Relaxed structures from a DFT study of these cases:
- a 2-atom Cu cluster on α-cristobalite SiO2(101) with 4.9 Si-H per nm²
- a single Cu adatom on α-cristobalite SiO2(101) with 4.9 Si-H per nm²
- a 3-atom Cu cluster on α-cristobalite SiO2(101) with 4.9 Si-H per nm²
- a 4-atom Cu cluster on α-cristobalite SiO2(101) with 4.9 Si-H per nm²
- a 5-atom Cu cluster on α-cristobalite SiO2(101) with 4.9 Si-H per nm²
- a 6-atom Cu cluster on α-cristobalite SiO2(101) with 4.9 Si-H per nm²

They can include metastable forms and reference structures, such as a clean host or a free molecule. Learned potentials proposed many of the starting structures, and made any amorphous part.

A slab (Cu2H16O56Si32), relaxed in PBEsol with the first 40 atoms held:
106
Lattice="12.8567 0 0 -2.0524 12.6918 0 0 0 26.7" pbc="T T F"
H 7.08 2.814 2
H 3.353 5.987 2
H -0.375 9.16 2
H 8.755 12.333 2
H 1.73 0.184 2.474
H 10.859 3.357 2.474
H 7.132 6.53 2.474
H 3.405 9.703 2.474
O 5.86 1.102 3.332
O 2.133 4.275 3.332
O 11.262 7.448 3.332
O 7.535 10.621 3.332
Si 6.589 2.542 3.355
Si 2.862 5.715 3.355
Si -0.866 8.888 3.355
Si 8.264 12.061 3.355
Si 2.254 0.294 3.843
O 9.267 0.518 3.774
Si 11.383 3.467 3.843
O 5.539 3.691 3.774
Si 7.656 6.64 3.843
O 1.812 6.864 3.774
Si 3.929 9.813 3.843
O 10.941 10.037 3.774
O 0 2.816 3.898
O 9.129 5.989 3.898
O 5.402 9.162 3.898
O 1.675 12.335 3.898
Si 5.232 0.017 4.345
O 2.383 1.84 4.29
Si 1.505 3.19 4.345
O 11.512 5.013 4.29
Si 10.634 6.363 4.345
O 7.785 8.186 4.29
Si 6.907 9.536 4.345
O 4.058 11.359 4.29
O 7.806 2.578 4.414
O 4.078 5.75 4.414
O 0.351 8.923 4.414
O 9.48 12.096 4.414
Si 9.107 1.718 4.859
O 10.415 2.674 4.881
Si 5.377 4.892 4.855
O 6.688 5.843 4.885
Si 1.652 8.064 4.859
O 2.96 9.02 4.881
Si 10.781 11.237 4.859
O -0.768 12.195 4.881
O 5.271 0.641 5.845
O 1.541 3.819 5.843
O 10.674 6.983 5.847
O 6.934 10.156 5.848
O 8.905 1.133 6.354
O 5.146 4.311 6.358
O 1.45 7.479 6.357
O 10.582 10.652 6.356
Si 4.742 0.336 7.344
Si 10.138 6.689 7.348
O 5.662 8.414 7.341
Si 6.393 9.865 7.349
O 1.94 11.593 7.347
O 0.332 2.079 7.397
Si 1.03 3.538 7.353
O 9.427 5.234 7.356
Si 9.541 1.255 7.845
O 3.68 1.49 7.771
O 7.294 3.781 7.827
Si 5.83 4.457 7.819
O -0.034 4.673 7.796
O 9.068 7.829 7.772
O 5.33 11.002 7.794
O 11.028 0.609 7.873
O 3.539 6.932 7.916
Si 2.071 7.617 7.853
O -0.182 10.102 7.911
Si -1.654 10.778 7.853
O 9.679 2.798 8.327
O 5.94 5.984 8.331
O 2.233 9.163 8.315
O -1.494 12.321 8.33
O 5.957 0.398 8.413
Si 12.519 0.985 8.4
O 2.284 3.626 8.392
Si 8.785 4.151 8.392
O 11.35 6.75 8.426
Si 5.039 7.343 8.391
O 7.609 9.901 8.424
Si 1.32 10.507 8.39
O 8.598 0.432 8.865
Si 3.518 2.682 8.859
O 4.896 3.61 8.895
Si -0.208 5.881 8.88
O 1.101 6.842 8.892
Si 8.913 9.032 8.864
O 10.225 9.99 8.875
Si 5.201 12.216 8.887
H 12.509 1.499 9.79
H 8.756 4.685 9.772
H 5.065 7.876 9.773
H 1.339 11.043 9.771
H 3.311 2.183 10.236
H -0.406 5.355 10.246
H 8.722 8.502 10.231
H 4.995 11.694 10.253
Cu 6.024 2.85 10.375
Cu 7.29 2.004 11.953

A slab (Cu2H16O56Si32), relaxed in rev-vdW-DF2 with the first 40 atoms held:
106
Lattice="12.8567 0 0 -2.0524 12.6918 0 0 0 26.7" pbc="T T F"
H 7.08 2.814 2
H 3.353 5.987 2
H -0.375 9.16 2
H 8.755 12.333 2
H 1.73 0.184 2.474
H 10.859 3.357 2.474
H 7.132 6.53 2.474
H 3.405 9.703 2.474
O 5.86 1.102 3.332
O 2.133 4.275 3.332
O 11.262 7.448 3.332
O 7.535 10.621 3.332
Si 6.589 2.542 3.355
Si 2.862 5.715 3.355
Si -0.866 8.888 3.355
Si 8.264 12.061 3.355
Si 2.254 0.294 3.843
O 9.267 0.518 3.774
Si 11.383 3.467 3.843
O 5.539 3.691 3.774
Si 7.656 6.64 3.843
O 1.812 6.864 3.774
Si 3.929 9.813 3.843
O 10.941 10.037 3.774
O 0 2.816 3.898
O 9.129 5.989 3.898
O 5.402 9.162 3.898
O 1.675 12.335 3.898
Si 5.232 0.017 4.345
O 2.383 1.84 4.29
Si 1.505 3.19 4.345
O 11.512 5.013 4.29
Si 10.634 6.363 4.345
O 7.785 8.186 4.29
Si 6.907 9.536 4.345
O 4.058 11.359 4.29
O 7.806 2.578 4.414
O 4.078 5.75 4.414
O 0.351 8.923 4.414
O 9.48 12.096 4.414
Si 9.105 1.715 4.865
O 10.417 2.674 4.891
Si 5.375 4.888 4.863
O 6.689 5.842 4.895
Si 1.65 8.061 4.866
O 2.961 9.019 4.891
Si 10.779 11.234 4.865
O -0.767 12.194 4.891
O 5.274 0.654 5.844
O 1.537 3.833 5.841
O 10.678 7.004 5.842
O 6.941 10.168 5.847
O 8.891 1.116 6.357
O 5.14 4.29 6.363
O 1.439 7.458 6.359
O 10.57 10.633 6.358
Si 4.728 0.342 7.338
Si 1.007 3.543 7.345
O 9.421 5.229 7.314
Si 10.122 6.695 7.336
O 5.66 8.406 7.324
Si 6.382 9.866 7.342
O 1.932 11.589 7.33
O 0.317 2.074 7.376
Si 9.536 1.237 7.849
O 3.657 1.495 7.762
O 7.294 3.754 7.841
Si 5.827 4.431 7.827
O -0.07 4.67 7.789
O 9.037 7.826 7.765
O 5.306 11.001 7.777
O 11.021 0.577 7.875
O 3.54 6.905 7.913
Si 2.07 7.596 7.854
O -0.182 10.077 7.909
Si -1.656 10.759 7.854
O 9.693 2.789 8.316
O 5.954 5.968 8.322
O 2.245 9.149 8.304
O -1.484 12.31 8.318
O 5.934 0.401 8.424
Si 12.518 0.972 8.388
O 2.258 3.633 8.392
Si 8.797 4.148 8.368
O 11.324 6.755 8.433
Si 5.045 7.327 8.379
O 7.588 9.907 8.434
Si 1.325 10.494 8.377
O 8.575 0.434 8.875
Si 3.493 2.684 8.859
O 4.886 3.594 8.909
Si -0.232 5.879 8.883
O 1.091 6.829 8.896
Si 8.893 9.029 8.868
O 10.217 9.979 8.882
Si 5.179 12.207 8.883
H 8.791 4.706 9.733
H 12.511 1.493 9.771
H 5.07 7.867 9.754
H 1.345 11.033 9.753
H 3.268 2.172 10.222
H -0.432 5.346 10.242
H 8.701 8.49 10.226
H 4.975 11.67 10.238
Cu 6.007 2.973 10.552
Cu 7.279 2.25 12.226

A slab (Cu3H16O56Si32, net moment 1 μB), relaxed in r2SCAN+rVV10 with the first 40 atoms held:
107
Lattice="12.8567 0 0 -2.0524 12.6918 0 0 0 26.7" pbc="T T F"
H 7.08 2.814 2
H 3.353 5.987 2
H -0.375 9.16 2
H 8.755 12.333 2
H 1.73 0.184 2.474
H 10.859 3.357 2.474
H 7.132 6.53 2.474
H 3.405 9.703 2.474
O 5.86 1.102 3.332
O 2.133 4.275 3.332
O 11.262 7.448 3.332
O 7.535 10.621 3.332
Si 6.589 2.542 3.355
Si 2.862 5.715 3.355
Si -0.866 8.888 3.355
Si 8.264 12.061 3.355
Si 2.254 0.294 3.843
O 9.267 0.518 3.774
Si 11.383 3.467 3.843
O 5.539 3.691 3.774
Si 7.656 6.64 3.843
O 1.812 6.864 3.774
Si 3.929 9.813 3.843
O 10.941 10.037 3.774
O 0 2.816 3.898
O 9.129 5.989 3.898
O 5.402 9.162 3.898
O 1.675 12.335 3.898
Si 5.232 0.017 4.345
O 2.383 1.84 4.29
Si 1.505 3.19 4.345
O 11.512 5.013 4.29
Si 10.634 6.363 4.345
O 7.785 8.186 4.29
Si 6.907 9.536 4.345
O 4.058 11.359 4.29
O 7.806 2.578 4.414
O 4.078 5.75 4.414
O 0.351 8.923 4.414
O 9.48 12.096 4.414
Si 9.097 1.721 4.841
Si 5.376 4.891 4.848
Si 1.65 8.062 4.84
Si 10.784 11.241 4.844
O 10.409 2.666 4.867
O 6.68 5.847 4.862
O 2.951 9.018 4.864
O -0.774 12.2 4.868
O 5.284 0.623 5.834
O 1.549 3.818 5.837
O 10.66 6.99 5.836
O 6.927 10.17 5.835
O 8.84 1.138 6.322
O 5.169 4.302 6.328
O 1.434 7.438 6.309
O 10.641 10.659 6.349
Si 4.717 0.489 7.334
O 0.143 2.226 7.335
Si 0.979 3.622 7.332
Si 10.082 6.76 7.325
O 5.578 8.504 7.333
Si 6.337 9.928 7.318
O 9.305 5.344 7.358
O 1.889 11.752 7.459
O 3.743 1.742 7.599
O -0.03 4.83 7.694
O 9.071 7.964 7.7
O 5.314 11.114 7.715
O 10.918 0.64 7.828
Si 9.448 1.318 7.803
Si 5.737 4.468 7.833
Si 2.038 7.677 7.787
O 7.213 3.809 7.927
O 3.49 6.991 7.92
Si -1.689 10.853 7.86
O 2.2 9.259 8.063
O -0.208 10.266 8.111
O 9.627 2.87 8.214
O 5.906 6.037 8.214
O -1.594 12.459 8.219
Si 12.37 1.12 8.318
Si 5.006 7.373 8.347
O 5.93 0.511 8.401
Si 8.718 4.21 8.358
O 11.278 6.8 8.412
O 7.536 9.957 8.406
Si 1.352 10.586 8.448
O 2.137 3.618 8.452
Si -0.235 5.986 8.818
O 1.023 7.006 8.848
Si 8.862 9.123 8.816
Si 5.148 12.293 8.826
O 8.514 0.547 8.862
Si 3.442 2.734 8.919
O 4.739 3.745 8.855
O 10.134 10.134 8.854
Cu 2.04 0.457 9.242
H 12.369 1.579 9.715
H 8.782 4.691 9.746
H 5.062 7.875 9.728
H 1.719 10.423 9.993
H -0.396 5.41 10.156
H 8.7 8.555 10.157
H 4.936 11.727 10.163
Cu 1.469 11.897 10.511
H 3.56 3.018 10.703
Cu 3.391 1.48 10.773

A slab (Cu3H16O56Si32, net moment 1 μB), relaxed in r2SCAN+rVV10 with the first 40 atoms held:
107
Lattice="12.8567 0 0 -2.0524 12.6918 0 0 0 26.7" pbc="T T F"
H 7.08 2.814 2
H 3.353 5.987 2
H -0.375 9.16 2
H 8.755 12.333 2
H 1.73 0.184 2.474
H 10.859 3.357 2.474
H 7.132 6.53 2.474
H 3.405 9.703 2.474
O 5.86 1.102 3.332
O 2.133 4.275 3.332
O 11.262 7.448 3.332
O 7.535 10.621 3.332
Si 6.589 2.542 3.355
Si 2.862 5.715 3.355
Si -0.866 8.888 3.355
Si 8.264 12.061 3.355
Si 2.254 0.294 3.843
O 9.267 0.518 3.774
Si 11.383 3.467 3.843
O 5.539 3.691 3.774
Si 7.656 6.64 3.843
O 1.812 6.864 3.774
Si 3.929 9.813 3.843
O 10.941 10.037 3.774
O 0 2.816 3.898
O 9.129 5.989 3.898
O 5.402 9.162 3.898
O 1.675 12.335 3.898
Si 5.232 0.017 4.345
O 2.383 1.84 4.29
Si 1.505 3.19 4.345
O 11.512 5.013 4.29
Si 10.634 6.363 4.345
O 7.785 8.186 4.29
Si 6.907 9.536 4.345
O 4.058 11.359 4.29
O 7.806 2.578 4.414
O 4.078 5.75 4.414
O 0.351 8.923 4.414
O 9.48 12.096 4.414
Si 9.104 1.719 4.842
Si 5.375 4.894 4.843
Si 1.648 8.063 4.85
Si 10.779 11.238 4.846
O 10.406 2.675 4.868
O 6.682 5.844 4.866
O 2.953 9.018 4.863
O -0.774 12.193 4.865
O 5.268 0.644 5.835
O 1.537 3.82 5.83
O 10.677 6.997 5.831
O 6.936 10.15 5.841
O 8.899 1.123 6.328
O 5.168 4.303 6.331
O 1.439 7.472 6.332
O 10.572 10.655 6.334
Si 4.699 0.364 7.319
O 0.22 2.13 7.33
Si 0.977 3.562 7.32
O 9.364 5.31 7.314
Si 10.144 6.74 7.328
O 5.587 8.454 7.322
Si 6.361 9.873 7.323
O 1.897 11.626 7.313
O 3.66 1.524 7.735
O -0.049 4.735 7.722
O 9.081 7.887 7.731
O 5.335 11.051 7.731
Si 9.502 1.266 7.818
Si 5.759 4.467 7.823
Si 2.007 7.625 7.839
Si -1.682 10.815 7.826
O 10.975 0.626 7.912
O 7.244 3.819 7.894
O 3.477 6.949 7.929
O -0.218 10.144 7.911
O 9.632 2.834 8.232
O 2.191 9.184 8.244
Si 8.76 4.184 8.281
O 5.895 6.015 8.261
Si 1.296 10.526 8.343
O -1.53 12.369 8.25
O 5.902 0.395 8.401
Si 12.486 1.023 8.351
O 2.198 3.578 8.376
O 11.333 6.763 8.408
Si 4.984 7.356 8.353
O 7.558 9.89 8.41
O 8.512 0.515 8.841
Si 3.491 2.718 8.824
O 4.803 3.67 8.843
Si 8.894 9.071 8.826
O 10.171 10.063 8.841
Si 5.162 12.236 8.825
Si -0.246 5.841 8.918
O 0.996 6.908 8.855
H 12.519 1.542 9.729
H 8.63 4.741 9.726
H 5.04 7.88 9.725
H 1.343 11.053 9.715
H 3.3 2.18 10.174
H 8.726 8.521 10.176
H 4.985 11.696 10.176
Cu 10.117 4.628 10.374
H 0.904 5.049 10.368
Cu -0.494 4.746 10.834
Cu 11 3.622 12.269

A slab (Cu3H16O56Si32, net moment 1 μB), relaxed in r2SCAN+rVV10 with the first 40 atoms held:
107
Lattice="12.8567 0 0 -2.0524 12.6918 0 0 0 26.7" pbc="T T F"
H 7.08 2.814 2
H 3.353 5.987 2
H -0.375 9.16 2
H 8.755 12.333 2
H 1.73 0.184 2.474
H 10.859 3.357 2.474
H 7.132 6.53 2.474
H 3.405 9.703 2.474
O 5.86 1.102 3.332
O 2.133 4.275 3.332
O 11.262 7.448 3.332
O 7.535 10.621 3.332
Si 6.589 2.542 3.355
Si 2.862 5.715 3.355
Si -0.866 8.888 3.355
Si 8.264 12.061 3.355
Si 2.254 0.294 3.843
O 9.267 0.518 3.774
Si 11.383 3.467 3.843
O 5.539 3.691 3.774
Si 7.656 6.64 3.843
O 1.812 6.864 3.774
Si 3.929 9.813 3.843
O 10.941 10.037 3.774
O 0 2.816 3.898
O 9.129 5.989 3.898
O 5.402 9.162 3.898
O 1.675 12.335 3.898
Si 5.232 0.017 4.345
O 2.383 1.84 4.29
Si 1.505 3.19 4.345
O 11.512 5.013 4.29
Si 10.634 6.363 4.345
O 7.785 8.186 4.29
Si 6.907 9.536 4.345
O 4.058 11.359 4.29
O 7.806 2.578 4.414
O 4.078 5.75 4.414
O 0.351 8.923 4.414
O 9.48 12.096 4.414
Si 9.104 1.719 4.848
Si 5.374 4.892 4.836
Si 10.778 11.239 4.847
O 10.411 2.67 4.861
O 6.676 5.846 4.868
Si 1.648 8.064 4.851
O 2.952 9.019 4.866
O -0.774 12.194 4.864
O 5.277 0.642 5.836
O 1.545 3.827 5.833
O 10.652 7.02 5.815
O 6.952 10.173 5.83
O 8.918 1.108 6.326
O 5.149 4.289 6.323
O 1.464 7.475 6.347
O 10.592 10.654 6.339
Si 4.774 0.399 7.346
Si 10.132 6.762 7.32
O 5.643 8.506 7.345
Si 6.41 9.929 7.327
Si 1.076 3.588 7.353
O 9.461 5.316 7.411
O 1.95 11.677 7.409
O 0.38 2.143 7.46
O 7.396 3.834 7.672
Si 5.942 4.486 7.712
O 9.088 7.917 7.742
O 5.377 11.099 7.736
O 11.055 0.645 7.822
Si 9.577 1.312 7.792
O 3.76 1.594 7.757
O 0.017 4.729 7.787
Si 2.096 7.642 7.829
Si -1.639 10.81 7.822
O 3.562 6.971 7.898
O -0.166 10.147 7.881
O 9.742 2.855 8.188
O 5.994 6.034 8.157
O 2.239 9.196 8.244
O 2.362 3.711 8.345
O 11.424 6.902 8.302
Si 5.076 7.358 8.329
O -1.474 12.359 8.256
O 5.997 0.471 8.399
Si 12.531 1.006 8.377
O 7.618 9.963 8.399
Si 1.328 10.531 8.372
Si 8.842 4.208 8.477
O 8.619 0.537 8.844
Si 3.612 2.801 8.814
Si -0.21 5.975 8.789
Si 8.924 9.104 8.837
Si 5.252 12.294 8.83
O 5.011 3.697 8.867
O 1.128 6.875 8.883
O 10.235 10.055 8.853
H 5.133 7.804 9.729
H 12.492 1.459 9.775
H 1.336 10.997 9.766
H 3.421 2.327 10.189
H -0.518 5.456 10.189
H 8.73 8.566 10.187
H 5.049 11.758 10.18
Cu 6.231 3.852 10.416
Cu 10.634 5.077 10.384
Cu 8.457 4.501 10.674
H 7.151 4.124 11.631

A slab (Cu3H16O56Si32, net moment 1 μB), relaxed in r2SCAN+rVV10 with the first 40 atoms held:
107
Lattice="12.8567 0 0 -2.0524 12.6918 0 0 0 26.7" pbc="T T F"
H 7.08 2.814 2
H 3.353 5.987 2
H -0.375 9.16 2
H 8.755 12.333 2
H 1.73 0.184 2.474
H 10.859 3.357 2.474
H 7.132 6.53 2.474
H 3.405 9.703 2.474
O 5.86 1.102 3.332
O 2.133 4.275 3.332
O 11.262 7.448 3.332
O 7.535 10.621 3.332
Si 6.589 2.542 3.355
Si 2.862 5.715 3.355
Si -0.866 8.888 3.355
Si 8.264 12.061 3.355
Si 2.254 0.294 3.843
O 9.267 0.518 3.774
Si 11.383 3.467 3.843
O 5.539 3.691 3.774
Si 7.656 6.64 3.843
O 1.812 6.864 3.774
Si 3.929 9.813 3.843
O 10.941 10.037 3.774
O 0 2.816 3.898
O 9.129 5.989 3.898
O 5.402 9.162 3.898
O 1.675 12.335 3.898
Si 5.232 0.017 4.345
O 2.383 1.84 4.29
Si 1.505 3.19 4.345
O 11.512 5.013 4.29
Si 10.634 6.363 4.345
O 7.785 8.186 4.29
Si 6.907 9.536 4.345
O 4.058 11.359 4.29
O 7.806 2.578 4.414
O 4.078 5.75 4.414
O 0.351 8.923 4.414
O 9.48 12.096 4.414
Si 5.377 4.892 4.841
Si 1.649 8.067 4.842
Si 10.779 11.239 4.846
Si 9.103 1.717 4.85
O 10.407 2.673 4.864
O 6.678 5.85 4.866
O 2.956 9.016 4.867
O -0.774 12.193 4.865
O 5.259 0.652 5.828
O 1.541 3.821 5.834
O 10.661 6.994 5.834
O 6.94 10.15 5.837
O 8.899 1.126 6.335
O 5.174 4.297 6.326
O 1.441 7.479 6.331
O 10.588 10.646 6.334
Si 4.721 0.403 7.326
O 0.222 2.128 7.327
Si 0.974 3.556 7.321
O 9.342 5.303 7.33
Si 10.095 6.732 7.321
Si 6.381 9.981 7.338
O 5.594 8.554 7.414
O 1.92 11.661 7.36
O 3.677 1.575 7.717
O -0.063 4.728 7.721
O 9.058 7.902 7.729
O 5.387 11.196 7.674
Si 9.505 1.279 7.828
Si 5.783 4.468 7.811
Si 2.033 7.645 7.822
Si -1.657 10.812 7.822
O 10.978 0.619 7.893
O 7.245 3.804 7.914
O 3.506 6.972 7.903
O -0.185 10.155 7.908
O 9.66 2.843 8.228
O 5.937 6.045 8.182
O 2.209 9.193 8.249
O -1.52 12.367 8.241
Si 12.482 1.014 8.342
Si 8.762 4.181 8.346
Si 5.013 7.357 8.312
O 5.927 0.468 8.387
O 2.174 3.593 8.405
O 11.3 6.761 8.4
O 7.604 9.974 8.393
Si 1.32 10.548 8.368
Si 3.498 2.752 8.821
O 4.778 3.748 8.843
Si -0.244 5.908 8.821
O 1.052 6.882 8.845
Si 8.9 9.099 8.819
O 10.216 10.04 8.843
O 8.539 0.534 8.875
Si 5.154 12.283 8.906
H 12.52 1.525 9.72
H 8.81 4.689 9.726
H 5.088 7.613 9.835
H 1.357 11.036 9.756
H 3.327 2.202 10.17
H -0.424 5.358 10.168
H 8.698 8.555 10.165
Cu 4.619 9.113 10.22
H 6.933 0.124 10.651
Cu 4.635 11.323 10.838
Cu 3.896 9.769 12.327

A slab (Cu3H16O56Si32, net moment 1 μB), relaxed in r2SCAN+rVV10 with the first 40 atoms held:
107
Lattice="12.8567 0 0 -2.0524 12.6918 0 0 0 26.7" pbc="T T F"
H 7.08 2.814 2
H 3.353 5.987 2
H -0.375 9.16 2
H 8.755 12.333 2
H 1.73 0.184 2.474
H 10.859 3.357 2.474
H 7.132 6.53 2.474
H 3.405 9.703 2.474
O 5.86 1.102 3.332
O 2.133 4.275 3.332
O 11.262 7.448 3.332
O 7.535 10.621 3.332
Si 6.589 2.542 3.355
Si 2.862 5.715 3.355
Si -0.866 8.888 3.355
Si 8.264 12.061 3.355
Si 2.254 0.294 3.843
O 9.267 0.518 3.774
Si 11.383 3.467 3.843
O 5.539 3.691 3.774
Si 7.656 6.64 3.843
O 1.812 6.864 3.774
Si 3.929 9.813 3.843
O 10.941 10.037 3.774
O 0 2.816 3.898
O 9.129 5.989 3.898
O 5.402 9.162 3.898
O 1.675 12.335 3.898
Si 5.232 0.017 4.345
O 2.383 1.84 4.29
Si 1.505 3.19 4.345
O 11.512 5.013 4.29
Si 10.634 6.363 4.345
O 7.785 8.186 4.29
Si 6.907 9.536 4.345
O 4.058 11.359 4.29
O 7.806 2.578 4.414
O 4.078 5.75 4.414
O 0.351 8.923 4.414
O 9.48 12.096 4.414
Si 9.104 1.719 4.845
Si 5.377 4.892 4.848
Si 1.65 8.065 4.846
Si 10.779 11.238 4.846
O 10.408 2.674 4.866
O 6.681 5.846 4.865
O 2.953 9.021 4.864
O -0.775 12.195 4.864
O 5.265 0.653 5.834
O 1.476 3.842 5.819
O 10.685 6.998 5.832
O 6.947 10.157 5.836
O 8.907 1.123 6.329
O 5.184 4.298 6.337
O 1.464 7.471 6.335
O 10.59 10.639 6.331
Si 4.756 0.347 7.334
Si 1.036 3.543 7.338
O 9.47 5.241 7.321
Si 10.159 6.698 7.325
O 5.694 8.412 7.331
Si 6.419 9.854 7.33
O 1.96 11.608 7.322
O 0.344 2.095 7.424
O 11.041 0.602 7.816
Si 9.562 1.248 7.801
O 3.704 1.476 7.813
O 7.332 3.788 7.813
Si 5.854 4.43 7.804
O -0.009 4.669 7.846
Si 2.106 7.628 7.811
O 9.094 7.823 7.768
Si -1.633 10.77 7.813
O 5.368 10.996 7.768
O 3.564 6.945 7.871
O -0.159 10.11 7.858
O 2.377 3.652 8.227
O 2.259 9.176 8.24
O 9.708 2.792 8.257
Si 8.825 4.145 8.325
O 5.964 5.971 8.267
Si 1.34 10.506 8.333
O -1.486 12.314 8.264
O 5.986 0.386 8.38
Si 12.523 0.965 8.372
O 11.38 6.751 8.386
Si 5.068 7.318 8.353
O 7.642 9.899 8.386
O 8.603 0.456 8.828
Si 3.58 2.75 8.805
O 4.947 3.594 8.849
O 1.109 6.892 8.85
Si 8.94 9.04 8.836
O 10.256 9.98 8.832
Si 5.23 12.214 8.833
Si -0.171 5.921 8.856
H 8.821 4.663 9.701
H 5.089 7.842 9.725
H 1.349 11.019 9.71
H 12.476 1.429 9.763
H 3.367 2.1 10.193
H 8.748 8.524 10.194
H 5.033 11.709 10.194
H -0.598 5.544 10.292
Cu 2.344 3.175 10.909
Cu 0.661 4.695 10.886
Cu 2.818 5.373 11.474

A slab (Cu3H16O56Si32, net moment 1 μB), relaxed in r2SCAN+rVV10 with the first 40 atoms held:
107
Lattice="12.8567 0 0 -2.0524 12.6918 0 0 0 26.7" pbc="T T F"
H 7.08 2.814 2
H 3.353 5.987 2
H -0.375 9.16 2
H 8.755 12.333 2
H 1.73 0.184 2.474
H 10.859 3.357 2.474
H 7.132 6.53 2.474
H 3.405 9.703 2.474
O 5.86 1.102 3.332
O 2.133 4.275 3.332
O 11.262 7.448 3.332
O 7.535 10.621 3.332
Si 6.589 2.542 3.355
Si 2.862 5.715 3.355
Si -0.866 8.888 3.355
Si 8.264 12.061 3.355
Si 2.254 0.294 3.843
O 9.267 0.518 3.774
Si 11.383 3.467 3.843
O 5.539 3.691 3.774
Si 7.656 6.64 3.843
O 1.812 6.864 3.774
Si 3.929 9.813 3.843
O 10.941 10.037 3.774
O 0 2.816 3.898
O 9.129 5.989 3.898
O 5.402 9.162 3.898
O 1.675 12.335 3.898
Si 5.232 0.017 4.345
O 2.383 1.84 4.29
Si 1.505 3.19 4.345
O 11.512 5.013 4.29
Si 10.634 6.363 4.345
O 7.785 8.186 4.29
Si 6.907 9.536 4.345
O 4.058 11.359 4.29
O 7.806 2.578 4.414
O 4.078 5.75 4.414
O 0.351 8.923 4.414
O 9.48 12.096 4.414
Si 9.104 1.719 4.846
Si 5.377 4.892 4.847
Si 1.647 8.065 4.845
Si 10.778 11.238 4.846
O 10.407 2.675 4.865
O 6.681 5.846 4.864
O 2.953 9.015 4.869
O -0.774 12.191 4.864
O 5.264 0.638 5.837
O 1.534 3.825 5.83
O 10.66 7.006 5.825
O 6.954 10.178 5.827
O 8.909 1.126 6.331
O 5.18 4.303 6.333
O 1.435 7.476 6.341
O 10.579 10.644 6.332
Si 4.729 0.352 7.332
O 0.291 2.089 7.346
Si 1.025 3.524 7.329
Si 10.166 6.729 7.331
O 5.705 8.419 7.282
Si 6.411 9.871 7.314
O 1.947 11.599 7.336
O 9.489 5.267 7.393
Si 9.537 1.256 7.815
O 3.679 1.496 7.765
O 7.314 3.808 7.828
Si 5.827 4.438 7.81
O -0.034 4.668 7.769
O 3.579 6.979 7.829
Si 2.109 7.625 7.797
O 9.102 7.849 7.784
Si -1.656 10.789 7.818
O 5.347 11.002 7.751
O 11.014 0.604 7.862
O -0.187 10.12 7.874
O 9.682 2.801 8.269
O 5.958 5.986 8.259
O 11.445 6.831 8.324
Si 5.086 7.345 8.331
O 2.194 9.152 8.289
O -1.499 12.335 8.257
O 5.952 0.386 8.387
Si 12.511 0.987 8.351
O 2.268 3.592 8.357
Si 8.804 4.158 8.357
O 7.62 9.914 8.386
Si 1.309 10.514 8.353
O 8.566 0.464 8.829
Si 3.547 2.711 8.843
O 4.886 3.618 8.828
Si -0.211 5.876 8.825
Si 8.921 9.066 8.847
O 10.228 10.019 8.846
Si 5.199 12.213 8.828
O 1.195 6.756 8.864
H 12.52 1.498 9.729
H 8.785 4.648 9.743
H 5.107 7.915 9.682
H 1.325 11.03 9.728
H 3.332 2.185 10.194
H -0.46 5.407 10.189
H 8.723 8.551 10.205
H 5.008 11.69 10.183
Cu 2.321 5.857 10.296
Cu 4.173 5.537 11.546
Cu 2.27 4.224 11.887
